Relaxed structures from a DFT study of MoCl5 adsorbed on bare C54-TiSi2(001)

They can include metastable forms and reference structures, such as a clean host or a free molecule. Learned potentials proposed many of the starting structures, and made any amorphous part.

A slab (5 Cl, 1 Mo, 64 Si and 32 Ti atoms, net moment 1 μB), relaxed in r2SCAN+rVV10 with the first 48 atoms held:
102
Lattice="12.5473 0 0 -1.763 12.492 0 0 0 27" pbc="T T F"
Si 4.962 0.254 5
Ti 2.242 0.781 5
Si 12.07 1.307 5
Si 9.447 1.816 5
Ti 6.727 2.342 5
Si 4.008 2.869 5
Si 1.384 3.377 5
Ti 11.212 3.904 5
Si 8.493 4.43 5
Si 5.869 4.939 5
Ti 3.15 5.465 5
Si 0.43 5.992 5
Si 10.354 6.5 5
Ti 7.635 7.027 5
Si 4.915 7.553 5
Si 2.292 8.062 5
Ti -0.428 8.588 5
Si 9.4 9.115 5
Si 6.776 9.623 5
Ti 4.057 10.15 5
Si 1.337 10.676 5
Si -1.286 11.184 5
Ti 8.542 11.711 5
Si 5.822 12.238 5
Ti 0 0 7.127
Si 9.828 0.527 7.127
Si 7.204 1.035 7.127
Ti 4.485 1.562 7.127
Si 1.765 2.088 7.127
Si 11.689 2.596 7.127
Ti 8.97 3.123 7.127
Si 6.25 3.65 7.127
Si 3.627 4.158 7.127
Ti 0.907 4.684 7.127
Si 10.735 5.211 7.127
Si 8.112 5.719 7.127
Ti 5.392 6.246 7.127
Si 2.673 6.773 7.127
Si 0.049 7.281 7.127
Ti 9.877 7.808 7.127
Si 7.157 8.334 7.127
Si 4.534 8.842 7.127
Ti 1.815 9.369 7.127
Si -0.905 9.896 7.127
Si 9.019 10.404 7.127
Ti 6.299 10.931 7.127
Si 3.58 11.457 7.127
Si 0.956 11.965 7.127
Si 3.576 0.509 9.239
Ti 7.182 4.684 9.241
Si 10.786 8.86 9.24
Ti 0.026 10.931 9.246
Ti 6.286 0.008 9.334
Si 0.921 1.02 9.302
Ti 10.742 1.554 9.288
Si 8.021 2.151 9.29
Si 5.399 2.631 9.289
Ti 2.691 3.118 9.329
Si 0.008 3.634 9.278
Si 9.885 4.178 9.27
Si 4.478 5.189 9.27
Si 1.807 5.734 9.278
Ti -0.875 6.251 9.329
Si 8.963 6.738 9.288
Si 6.341 7.218 9.291
Ti 3.62 7.815 9.288
Si 0.894 8.349 9.302
Ti 8.076 9.361 9.334
Si 5.387 9.88 9.262
Si 2.735 10.408 9.254
Si 9.864 11.453 9.254
Si 7.212 11.981 9.262
Si 11.311 0.128 11.349
Si 3.186 1.624 11.318
Si 10.244 2.969 11.317
Si 4.117 6.399 11.316
Si 11.174 7.745 11.318
Si 3.049 9.241 11.349
Ti 8.478 0.834 11.369
Si 5.761 1.456 11.384
Si 2.224 4.559 11.379
Si -0.413 4.809 11.379
Si 8.6 7.912 11.383
Ti 5.882 8.535 11.368
Si 0.483 9.666 11.416
Ti 10.31 10.148 11.393
Si 7.566 10.857 11.393
Si 5.032 11.004 11.393
Ti 2.286 11.713 11.392
Si -0.434 12.194 11.415
Ti 0.453 2.363 11.479
Si 7.605 3.487 11.463
Ti 4.862 3.918 11.546
Ti 9.497 5.45 11.546
Si 6.755 5.881 11.463
Ti 1.359 7.006 11.478
Mo 0.905 4.684 13.505
Cl 3.458 3.974 13.719
Cl 10.902 5.401 13.717
Cl 0.379 2.309 13.816
Cl 1.445 7.056 13.816
Cl 0.901 4.685 15.887

A slab (5 Cl, 1 Mo, 64 Si and 32 Ti atoms, net moment 1.3 μB), relaxed in r2SCAN+rVV10 with the first 48 atoms held:
102
Lattice="12.5473 0 0 -1.763 12.492 0 0 0 27" pbc="T T F"
Si 4.962 0.254 5
Ti 2.242 0.781 5
Si 12.07 1.307 5
Si 9.447 1.816 5
Ti 6.727 2.342 5
Si 4.008 2.869 5
Si 1.384 3.377 5
Ti 11.212 3.904 5
Si 8.493 4.43 5
Si 5.869 4.939 5
Ti 3.15 5.465 5
Si 0.43 5.992 5
Si 10.354 6.5 5
Ti 7.635 7.027 5
Si 4.915 7.553 5
Si 2.292 8.062 5
Ti -0.428 8.588 5
Si 9.4 9.115 5
Si 6.776 9.623 5
Ti 4.057 10.15 5
Si 1.337 10.676 5
Si -1.286 11.184 5
Ti 8.542 11.711 5
Si 5.822 12.238 5
Ti 0 0 7.127
Si 9.828 0.527 7.127
Si 7.204 1.035 7.127
Ti 4.485 1.562 7.127
Si 1.765 2.088 7.127
Si 11.689 2.596 7.127
Ti 8.97 3.123 7.127
Si 6.25 3.65 7.127
Si 3.627 4.158 7.127
Ti 0.907 4.684 7.127
Si 10.735 5.211 7.127
Si 8.112 5.719 7.127
Ti 5.392 6.246 7.127
Si 2.673 6.773 7.127
Si 0.049 7.281 7.127
Ti 9.877 7.808 7.127
Si 7.157 8.334 7.127
Si 4.534 8.842 7.127
Ti 1.815 9.369 7.127
Si -0.905 9.896 7.127
Si 9.019 10.404 7.127
Ti 6.299 10.931 7.127
Si 3.58 11.457 7.127
Si 0.956 11.965 7.127
Si 8.033 2.089 9.245
Si 9.89 4.146 9.245
Si 8.959 6.779 9.242
Si 10.808 8.851 9.243
Ti 0.02 10.923 9.241
Si 9.866 11.447 9.246
Si 7.211 11.986 9.238
Ti 6.279 0.009 9.254
Si 3.56 0.508 9.256
Si 0.94 1.017 9.316
Ti 10.752 1.553 9.305
Si 5.402 2.597 9.305
Ti 2.701 3.112 9.321
Si 0 3.596 9.273
Ti 7.188 4.688 9.301
Si 4.464 5.234 9.322
Si 1.832 5.707 9.319
Ti 11.655 6.245 9.309
Si 6.308 7.322 9.282
Ti 3.597 7.82 9.307
Si 0.89 8.347 9.308
Ti 8.096 9.377 9.319
Si 5.364 9.9 9.304
Si 2.75 10.404 9.267
Si 11.296 0.114 11.332
Si 3.199 1.652 11.341
Si 10.194 2.988 11.348
Si 7.64 3.235 11.341
Si -0.416 4.757 11.338
Si 11.201 7.722 11.335
Si 8.651 7.912 11.345
Si 7.571 10.857 11.321
Ti 8.505 0.782 11.381
Si 5.793 1.31 11.409
Ti 9.425 5.459 11.352
Si 6.711 6.144 11.358
Si 3.087 9.232 11.36
Si 0.478 9.672 11.427
Ti 10.325 10.159 11.384
Si 4.975 11.202 11.388
Ti 2.279 11.706 11.424
Si -0.41 12.161 11.415
Ti 4.904 3.925 11.502
Si 2.147 4.454 11.466
Si 4.139 6.538 11.477
Ti 1.362 7.018 11.499
Ti 0.435 2.299 11.578
Ti 5.897 8.638 11.574
Mo 3.182 5.568 13.448
Cl 0.406 2.229 13.835
Cl 4.847 3.812 13.848
Cl 1.164 6.909 13.84
Cl 6.111 8.777 13.808
Cl 3.776 6.292 15.592

A slab (5 Cl, 1 Mo, 64 Si and 32 Ti atoms, net moment 1.4 μB), relaxed in r2SCAN+rVV10 with the first 48 atoms held:
102
Lattice="12.5473 0 0 -1.763 12.492 0 0 0 27" pbc="T T F"
Si 4.962 0.254 5
Ti 2.242 0.781 5
Si 12.07 1.307 5
Si 9.447 1.816 5
Ti 6.727 2.342 5
Si 4.008 2.869 5
Si 1.384 3.377 5
Ti 11.212 3.904 5
Si 8.493 4.43 5
Si 5.869 4.939 5
Ti 3.15 5.465 5
Si 0.43 5.992 5
Si 10.354 6.5 5
Ti 7.635 7.027 5
Si 4.915 7.553 5
Si 2.292 8.062 5
Ti -0.428 8.588 5
Si 9.4 9.115 5
Si 6.776 9.623 5
Ti 4.057 10.15 5
Si 1.337 10.676 5
Si -1.286 11.184 5
Ti 8.542 11.711 5
Si 5.822 12.238 5
Ti 0 0 7.127
Si 9.828 0.527 7.127
Si 7.204 1.035 7.127
Ti 4.485 1.562 7.127
Si 1.765 2.088 7.127
Si 11.689 2.596 7.127
Ti 8.97 3.123 7.127
Si 6.25 3.65 7.127
Si 3.627 4.158 7.127
Ti 0.907 4.684 7.127
Si 10.735 5.211 7.127
Si 8.112 5.719 7.127
Ti 5.392 6.246 7.127
Si 2.673 6.773 7.127
Si 0.049 7.281 7.127
Ti 9.877 7.808 7.127
Si 7.157 8.334 7.127
Si 4.534 8.842 7.127
Ti 1.815 9.369 7.127
Si -0.905 9.896 7.127
Si 9.019 10.404 7.127
Ti 6.299 10.931 7.127
Si 3.58 11.457 7.127
Si 0.956 11.965 7.127
Si 8.051 2.086 9.241
Si 9.902 4.178 9.241
Ti 11.662 6.243 9.233
Si 0.905 8.303 9.246
Si 7.235 11.957 9.246
Ti 6.277 0.001 9.297
Si 3.558 0.546 9.32
Si 0.886 1.075 9.258
Ti 10.75 1.565 9.31
Si 5.401 2.581 9.322
Ti 2.699 3.124 9.305
Si -0.018 3.676 9.321
Ti 7.186 4.688 9.325
Si 4.48 5.186 9.284
Si 1.834 5.71 9.256
Si 8.954 6.769 9.254
Si 6.308 7.291 9.254
Ti 3.617 7.808 9.297
Si 10.819 8.816 9.316
Ti 8.088 9.365 9.305
Si 5.372 9.916 9.254
Si 2.709 10.421 9.286
Ti 0.019 10.915 9.315
Si 9.892 11.416 9.274
Si 11.275 0.095 11.35
Si 10.276 3.046 11.332
Si 7.734 3.217 11.34
Si 2.12 4.523 11.341
Si 8.651 7.948 11.348
Si 0.551 9.427 11.332
Si 7.569 10.792 11.35
Si -0.485 12.409 11.312
Ti 8.596 0.792 11.367
Si -0.459 5.035 11.431
Ti 9.419 5.48 11.387
Si 6.645 6.169 11.362
Si 4.088 6.384 11.38
Ti 1.38 6.999 11.405
Si 11.255 7.459 11.429
Ti 5.821 8.613 11.375
Si 3.106 9.216 11.386
Si 5.016 11.105 11.357
Si 5.914 1.31 11.459
Si 3.138 1.782 11.455
Ti 4.927 3.86 11.508
Ti 2.237 11.745 11.501
Ti 0.39 2.341 11.579
Ti 10.377 10.13 11.567
Mo 4.643 1.492 13.461
Cl 0.358 2.381 13.833
Cl 10.502 10.125 13.813
Cl 4.964 3.883 13.871
Cl 1.979 11.748 13.851
Cl 6.06 1.101 15.295

A slab (5 Cl, 1 Mo, 64 Si and 32 Ti atoms, net moment 0.8 μB), relaxed in rev-vdW-DF2 with the first 48 atoms held:
102
Lattice="12.6175 0 0 -1.7729 12.5619 0 0 0 27.1512" pbc="T T F"
Si 4.99 0.255 5.028
Ti 2.255 0.785 5.028
Si 12.138 1.314 5.028
Si 9.5 1.826 5.028
Ti 6.765 2.355 5.028
Si 4.03 2.885 5.028
Si 1.392 3.396 5.028
Ti 11.275 3.926 5.028
Si 8.541 4.455 5.028
Si 5.902 4.967 5.028
Ti 3.168 5.496 5.028
Si 0.432 6.026 5.028
Si 10.412 6.536 5.028
Ti 7.678 7.066 5.028
Si 4.942 7.595 5.028
Si 2.305 8.107 5.028
Ti -0.43 8.636 5.028
Si 9.453 9.166 5.028
Si 6.814 9.677 5.028
Ti 4.08 10.207 5.028
Si 1.344 10.736 5.028
Si -1.293 11.247 5.028
Ti 8.59 11.777 5.028
Si 5.855 12.306 5.028
Ti 0 0 7.167
Si 9.883 0.53 7.167
Si 7.244 1.041 7.167
Ti 4.51 1.571 7.167
Si 1.775 2.1 7.167
Si 11.755 2.611 7.167
Ti 9.02 3.141 7.167
Si 6.285 3.67 7.167
Si 3.647 4.181 7.167
Ti 0.912 4.71 7.167
Si 10.795 5.24 7.167
Si 8.157 5.751 7.167
Ti 5.422 6.281 7.167
Si 2.688 6.811 7.167
Si 0.049 7.322 7.167
Ti 9.932 7.852 7.167
Si 7.197 8.381 7.167
Si 4.559 8.892 7.167
Ti 1.825 9.421 7.167
Si -0.91 9.951 7.167
Si 9.069 10.462 7.167
Ti 6.334 10.992 7.167
Si 3.6 11.521 7.167
Si 0.961 12.032 7.167
Si 3.601 0.521 9.293
Si 0.913 1.036 9.347
Ti 10.799 1.564 9.339
Si 8.068 2.158 9.336
Si 5.424 2.639 9.344
Si 0.015 3.656 9.322
Si 9.929 4.199 9.322
Ti 7.221 4.711 9.295
Si 4.513 5.223 9.322
Si 1.809 5.764 9.321
Si 9.018 6.782 9.344
Si 6.374 7.264 9.336
Ti 3.642 7.858 9.339
Si 0.911 8.386 9.347
Si 10.841 8.9 9.293
Si 5.425 9.938 9.314
Si 2.745 10.461 9.306
Ti 0.026 10.992 9.309
Si 9.925 11.523 9.306
Si 7.245 12.046 9.314
Ti 6.318 0.008 9.382
Ti 2.709 3.135 9.372
Ti -0.885 6.285 9.372
Ti 8.124 9.414 9.382
Si 11.363 0.135 11.424
Ti 8.531 0.832 11.422
Si 3.2 1.647 11.393
Si 10.31 2.983 11.385
Si 2.243 4.563 11.433
Si -0.417 4.858 11.433
Si 4.132 6.439 11.385
Si 11.242 7.774 11.393
Ti 5.912 8.59 11.422
Si 3.079 9.287 11.424
Ti 10.383 10.208 11.438
Ti 2.287 11.776 11.438
Si 5.792 1.447 11.457
Ti 0.452 2.391 11.525
Si 7.665 3.485 11.521
Si 6.777 5.936 11.522
Ti 1.374 7.031 11.525
Si 8.65 7.975 11.457
Si 0.507 9.679 11.471
Si 7.614 10.9 11.459
Si 5.055 11.084 11.459
Si -0.454 12.304 11.471
Ti 4.889 3.939 11.589
Ti 9.553 5.482 11.589
Mo 0.913 4.711 13.547
Cl 3.443 3.984 13.765
Cl 10.999 5.436 13.765
Cl 0.336 2.347 13.864
Cl 1.488 7.075 13.865
Cl 0.912 4.711 15.935

A slab (5 Cl, 1 Mo, 64 Si and 32 Ti atoms, net moment 0.9 μB), relaxed in vdW-DF2 with the first 48 atoms held:
102
Lattice="12.8861 0 0 -1.8106 12.8293 0 0 0 27.729" pbc="T T F"
Si 5.096 0.261 5.135
Ti 2.303 0.802 5.135
Si 12.396 1.342 5.135
Si 9.702 1.865 5.135
Ti 6.909 2.405 5.135
Si 4.116 2.946 5.135
Si 1.421 3.468 5.135
Ti 11.515 4.009 5.135
Si 8.722 4.55 5.135
Si 6.028 5.072 5.135
Ti 3.235 5.613 5.135
Si 0.442 6.154 5.135
Si 10.634 6.676 5.135
Ti 7.841 7.217 5.135
Si 5.048 7.757 5.135
Si 2.354 8.28 5.135
Ti -0.44 8.82 5.135
Si 9.654 9.361 5.135
Si 6.959 9.883 5.135
Ti 4.166 10.424 5.135
Si 1.373 10.964 5.135
Si -1.321 11.486 5.135
Ti 8.773 12.027 5.135
Si 5.979 12.568 5.135
Ti 0 0 7.319
Si 10.093 0.541 7.319
Si 7.399 1.063 7.319
Ti 4.606 1.604 7.319
Si 1.813 2.144 7.319
Si 12.005 2.666 7.319
Ti 9.212 3.207 7.319
Si 6.419 3.749 7.319
Si 3.725 4.27 7.319
Ti 0.931 4.811 7.319
Si 11.025 5.352 7.319
Si 8.331 5.873 7.319
Ti 5.538 6.415 7.319
Si 2.745 6.956 7.319
Si 0.05 7.478 7.319
Ti 10.144 8.019 7.319
Si 7.35 8.559 7.319
Si 4.656 9.081 7.319
Ti 1.864 9.622 7.319
Si -0.929 10.163 7.319
Si 9.262 10.685 7.319
Ti 6.469 11.226 7.319
Si 3.677 11.766 7.319
Si 0.982 12.288 7.319
Si 3.69 0.548 9.466
Si 0.916 1.082 9.515
Ti 11.019 1.611 9.544
Si 8.226 2.231 9.506
Si 5.548 2.692 9.545
Si 0.029 3.748 9.513
Si 10.127 4.304 9.508
Ti 7.375 4.808 9.482
Si 4.619 5.324 9.518
Si 1.844 5.876 9.511
Si 9.201 6.929 9.546
Si 6.517 7.398 9.506
Ti 3.726 8.012 9.543
Si 0.945 8.54 9.514
Si 11.058 9.072 9.466
Si 5.555 10.141 9.508
Si 2.798 10.659 9.482
Ti 0.025 11.227 9.514
Si 10.143 11.789 9.479
Si 7.383 12.3 9.509
Ti 2.767 3.198 9.571
Ti -0.903 6.424 9.572
Ti 8.296 9.632 9.596
Ti 4.643 12.82 9.603
Ti 8.688 0.891 11.59
Si 3.294 1.64 11.616
Si 10.519 3.1 11.589
Si 2.278 4.69 11.649
Si 4.262 6.542 11.604
Si 11.43 7.973 11.615
Ti 6.076 8.725 11.601
Si 0.53 9.764 11.637
Ti 10.626 10.44 11.588
Ti 2.315 12.011 11.589
Si -0.49 12.685 11.641
Si 11.629 0.095 11.654
Si 5.877 1.49 11.688
Ti 0.453 2.44 11.731
Si -0.404 4.941 11.65
Ti 1.406 7.185 11.73
Si 8.855 8.136 11.688
Si 3.095 9.518 11.66
Si 5.176 11.201 11.715
Si 7.774 11.237 11.721
Si 7.866 3.603 11.835
Ti 4.959 3.996 11.83
Ti 9.783 5.626 11.83
Si 6.945 5.873 11.885
Mo 0.932 4.811 13.837
Cl 0.352 2.37 14.133
Cl 3.625 4.027 14.091
Cl 11.104 5.594 14.088
Cl 1.502 7.253 14.134
Cl 0.926 4.808 16.267

A slab (5 Cl, 1 Mo, 64 Si and 32 Ti atoms, net moment 0.8 μB), relaxed in optB88-vdW with the first 48 atoms held:
102
Lattice="12.6778 0 0 -1.7814 12.6219 0 0 0 27.2808" pbc="T T F"
Si 5.014 0.257 5.052
Ti 2.265 0.789 5.052
Si 12.195 1.321 5.052
Si 9.545 1.835 5.052
Ti 6.797 2.366 5.052
Si 4.05 2.899 5.052
Si 1.398 3.412 5.052
Ti 11.329 3.945 5.052
Si 8.581 4.476 5.052
Si 5.93 4.99 5.052
Ti 3.183 5.522 5.052
Si 0.434 6.054 5.052
Si 10.462 6.568 5.052
Ti 7.714 7.1 5.052
Si 4.966 7.632 5.052
Si 2.316 8.146 5.052
Ti -0.433 8.677 5.052
Si 9.498 9.21 5.052
Si 6.847 9.723 5.052
Ti 4.099 10.256 5.052
Si 1.351 10.787 5.052
Si -1.299 11.3 5.052
Ti 8.631 11.833 5.052
Si 5.883 12.365 5.052
Ti 0 0 7.201
Si 9.93 0.532 7.201
Si 7.279 1.046 7.201
Ti 4.532 1.578 7.201
Si 1.783 2.11 7.201
Si 11.811 2.623 7.201
Ti 9.063 3.156 7.201
Si 6.315 3.688 7.201
Si 3.665 4.201 7.201
Ti 0.916 4.733 7.201
Si 10.847 5.265 7.201
Si 8.196 5.779 7.201
Ti 5.448 6.311 7.201
Si 2.701 6.843 7.201
Si 0.049 7.357 7.201
Ti 9.98 7.889 7.201
Si 7.231 8.421 7.201
Si 4.581 8.934 7.201
Ti 1.834 9.466 7.201
Si -0.914 9.999 7.201
Si 9.113 10.512 7.201
Ti 6.364 11.045 7.201
Si 3.617 11.576 7.201
Si 0.966 12.089 7.201
Si 3.624 0.53 9.33
Ti 7.255 4.734 9.33
Si 10.886 8.937 9.33
Si 2.754 10.507 9.341
Si 9.975 11.583 9.342
Ti 6.349 0.006 9.434
Si 0.913 1.052 9.378
Ti 10.847 1.576 9.385
Si 8.104 2.18 9.377
Si 5.45 2.655 9.385
Ti 2.722 3.15 9.415
Si 0.018 3.681 9.362
Si 9.973 4.223 9.362
Si 4.537 5.244 9.362
Si 1.814 5.786 9.361
Ti -0.889 6.317 9.416
Si 9.06 6.812 9.385
Si 6.407 7.288 9.376
Ti 3.664 7.891 9.385
Si 0.92 8.413 9.377
Ti 8.161 9.463 9.433
Si 5.458 9.983 9.354
Ti 0.026 11.044 9.359
Si 7.272 12.107 9.354
Si 3.228 1.647 11.439
Si 10.35 3.011 11.427
Si 4.162 6.456 11.427
Si 11.282 7.82 11.439
Si 11.422 0.121 11.472
Ti 8.562 0.85 11.452
Si 5.818 1.469 11.502
Si 2.251 4.591 11.478
Si -0.419 4.876 11.479
Si 8.692 7.999 11.501
Ti 5.947 8.617 11.451
Si 3.088 9.347 11.47
Si 0.522 9.672 11.494
Ti 10.439 10.261 11.461
Si 7.646 10.986 11.512
Si 5.082 11.103 11.512
Ti 2.288 11.828 11.461
Si -0.472 12.417 11.493
Ti 0.45 2.404 11.564
Si 7.695 3.541 11.595
Ti 4.902 3.954 11.641
Ti 9.607 5.515 11.64
Si 6.815 5.926 11.596
Ti 1.382 7.063 11.563
Mo 0.917 4.734 13.602
Cl 3.477 4.002 13.828
Cl 11.036 5.468 13.828
Cl 0.349 2.355 13.913
Cl 1.489 7.112 13.911
Cl 0.919 4.735 15.995

The free adsorbate (5 Cl and 1 Mo atoms, net moment 1 μB), relaxed in optB88-vdW:
6
pbc="F F F"
Mo -0.009 -0.038 -0.009
Cl 0.322 1.482 -1.633
Cl 2.26 -0.514 -0.034
Cl -2.251 0.552 0.044
Cl -0.519 -2.164 -0.481
Cl 0.198 0.682 2.113

A slab (5 Cl, 1 Mo, 64 Si and 32 Ti atoms), relaxed in rev-vdW-DF2 with the first 48 atoms held:
102
Lattice="12.6175 0 0 -1.7729 12.5619 0 0 0 27.1512" pbc="T T F"
Si 4.99 0.255 5.028
Ti 2.255 0.785 5.028
Si 12.138 1.314 5.028
Si 9.5 1.826 5.028
Ti 6.765 2.355 5.028
Si 4.03 2.885 5.028
Si 1.392 3.396 5.028
Ti 11.275 3.926 5.028
Si 8.541 4.455 5.028
Si 5.902 4.967 5.028
Ti 3.168 5.496 5.028
Si 0.432 6.026 5.028
Si 10.412 6.536 5.028
Ti 7.678 7.066 5.028
Si 4.942 7.595 5.028
Si 2.305 8.107 5.028
Ti -0.43 8.636 5.028
Si 9.453 9.166 5.028
Si 6.814 9.677 5.028
Ti 4.08 10.207 5.028
Si 1.344 10.736 5.028
Si -1.293 11.247 5.028
Ti 8.59 11.777 5.028
Si 5.855 12.306 5.028
Ti 0 0 7.167
Si 9.883 0.53 7.167
Si 7.244 1.041 7.167
Ti 4.51 1.571 7.167
Si 1.775 2.1 7.167
Si 11.755 2.611 7.167
Ti 9.02 3.141 7.167
Si 6.285 3.67 7.167
Si 3.647 4.181 7.167
Ti 0.912 4.71 7.167
Si 10.795 5.24 7.167
Si 8.157 5.751 7.167
Ti 5.422 6.281 7.167
Si 2.688 6.811 7.167
Si 0.049 7.322 7.167
Ti 9.932 7.852 7.167
Si 7.197 8.381 7.167
Si 4.559 8.892 7.167
Ti 1.825 9.421 7.167
Si -0.91 9.951 7.167
Si 9.069 10.462 7.167
Ti 6.334 10.992 7.167
Si 3.6 11.521 7.167
Si 0.961 12.032 7.167
Ti 6.318 0 9.34
Si 0.886 1.077 9.31
Si 8.101 2.106 9.294
Si 9.95 4.199 9.291
Si 4.518 5.207 9.336
Si 1.842 5.73 9.309
Ti 11.729 6.279 9.284
Si 9.011 6.812 9.303
Si 6.336 7.325 9.307
Si 0.918 8.355 9.3
Si 5.407 9.973 9.306
Si 2.717 10.482 9.339
Si 9.951 11.483 9.326
Si 7.271 12.022 9.297
Si 3.584 0.568 9.376
Ti 10.807 1.577 9.357
Si 5.423 2.589 9.359
Ti 2.715 3.135 9.36
Si -0.01 3.692 9.371
Ti 7.228 4.714 9.374
Ti 3.638 7.851 9.353
Si 10.872 8.872 9.366
Ti 8.129 9.422 9.356
Ti 0.02 10.98 9.367
Si 11.328 0.102 11.413
Ti 8.644 0.8 11.413
Si 10.323 3.06 11.397
Si 7.775 3.251 11.418
Si 2.132 4.53 11.421
Ti 9.472 5.515 11.434
Si 6.687 6.192 11.439
Si 4.112 6.406 11.449
Si 8.687 8.003 11.417
Ti 5.843 8.654 11.425
Si 0.56 9.488 11.407
Si 7.597 10.847 11.423
Si 5.026 11.173 11.433
Si -0.493 12.474 11.38
Si 5.959 1.28 11.507
Ti 4.96 3.851 11.541
Si -0.463 5.057 11.493
Ti 1.391 7.034 11.451
Si 11.312 7.513 11.489
Si 3.118 9.265 11.464
Ti 2.263 11.838 11.543
Si 3.102 1.829 11.591
Ti 0.372 2.345 11.633
Ti 10.434 10.194 11.614
Mo 4.689 1.466 13.462
Cl 0.219 2.384 13.884
Cl 4.88 3.847 13.913
Cl 10.57 10.194 13.865
Cl 1.83 11.915 13.874
Cl 5.883 1.113 15.442

A slab (5 Cl, 1 Mo, 64 Si and 32 Ti atoms, net moment 0.6 μB), relaxed in vdW-DF2 with the first 48 atoms held:
102
Lattice="12.8861 0 0 -1.8106 12.8293 0 0 0 27.729" pbc="T T F"
Si 5.096 0.261 5.135
Ti 2.303 0.802 5.135
Si 12.396 1.342 5.135
Si 9.702 1.865 5.135
Ti 6.909 2.405 5.135
Si 4.116 2.946 5.135
Si 1.421 3.468 5.135
Ti 11.515 4.009 5.135
Si 8.722 4.55 5.135
Si 6.028 5.072 5.135
Ti 3.235 5.613 5.135
Si 0.442 6.154 5.135
Si 10.634 6.676 5.135
Ti 7.841 7.217 5.135
Si 5.048 7.757 5.135
Si 2.354 8.28 5.135
Ti -0.44 8.82 5.135
Si 9.654 9.361 5.135
Si 6.959 9.883 5.135
Ti 4.166 10.424 5.135
Si 1.373 10.964 5.135
Si -1.321 11.486 5.135
Ti 8.773 12.027 5.135
Si 5.979 12.568 5.135
Ti 0 0 7.319
Si 10.093 0.541 7.319
Si 7.399 1.063 7.319
Ti 4.606 1.604 7.319
Si 1.813 2.144 7.319
Si 12.005 2.666 7.319
Ti 9.212 3.207 7.319
Si 6.419 3.749 7.319
Si 3.725 4.27 7.319
Ti 0.931 4.811 7.319
Si 11.025 5.352 7.319
Si 8.331 5.873 7.319
Ti 5.538 6.415 7.319
Si 2.745 6.956 7.319
Si 0.05 7.478 7.319
Ti 10.144 8.019 7.319
Si 7.35 8.559 7.319
Si 4.656 9.081 7.319
Ti 1.864 9.622 7.319
Si -0.929 10.163 7.319
Si 9.262 10.685 7.319
Ti 6.469 11.226 7.319
Si 3.677 11.766 7.319
Si 0.982 12.288 7.319
Ti 6.451 0.009 9.517
Si 0.904 1.098 9.482
Ti 11.027 1.599 9.538
Si 8.273 2.151 9.468
Si 5.538 2.631 9.548
Ti 2.778 3.197 9.548
Si 0.003 3.735 9.5
Si 10.183 4.244 9.486
Si 4.621 5.294 9.512
Si 1.853 5.847 9.505
Si 9.15 6.932 9.491
Si 6.502 7.493 9.533
Si 0.9 8.55 9.53
Si 11.204 9.14 9.483
Ti 8.32 9.599 9.55
Si 5.536 10.203 9.484
Si 2.755 10.711 9.514
Ti 0.034 11.225 9.542
Si 10.151 11.719 9.518
Si 7.442 12.207 9.495
Si 3.671 0.597 9.574
Ti 7.391 4.816 9.591
Ti 11.94 6.458 9.584
Ti 3.723 8.005 9.565
Si 10.125 8.112 11.401
Si 11.564 0.098 11.611
Ti 8.829 0.776 11.568
Si 10.47 3.067 11.638
Si 7.923 3.258 11.632
Si 2.297 4.691 11.632
Si -0.385 4.888 11.648
Ti 9.685 5.553 11.646
Ti 5.788 8.824 11.634
Si 5.135 11.413 11.622
Si -0.454 12.779 11.556
Ti 5.062 3.909 11.748
Si 4.432 6.461 11.655
Si 7.069 6.534 11.723
Ti 1.453 7.196 11.671
Si 3.106 9.521 11.663
Si 0.593 9.675 11.674
Si 7.652 10.987 11.685
Ti 2.344 12.091 11.731
Si 6.121 1.29 11.768
Si 3.184 1.844 11.817
Ti 0.393 2.368 11.843
Ti 10.803 10.583 11.888
Si 11.865 6.931 12.61
Mo 4.798 1.492 13.734
Cl 0.289 2.378 14.144
Cl 1.933 12.094 14.13
Cl 5.146 3.941 14.174
Cl 10.862 10.508 14.169
Cl 5.994 1.103 15.775
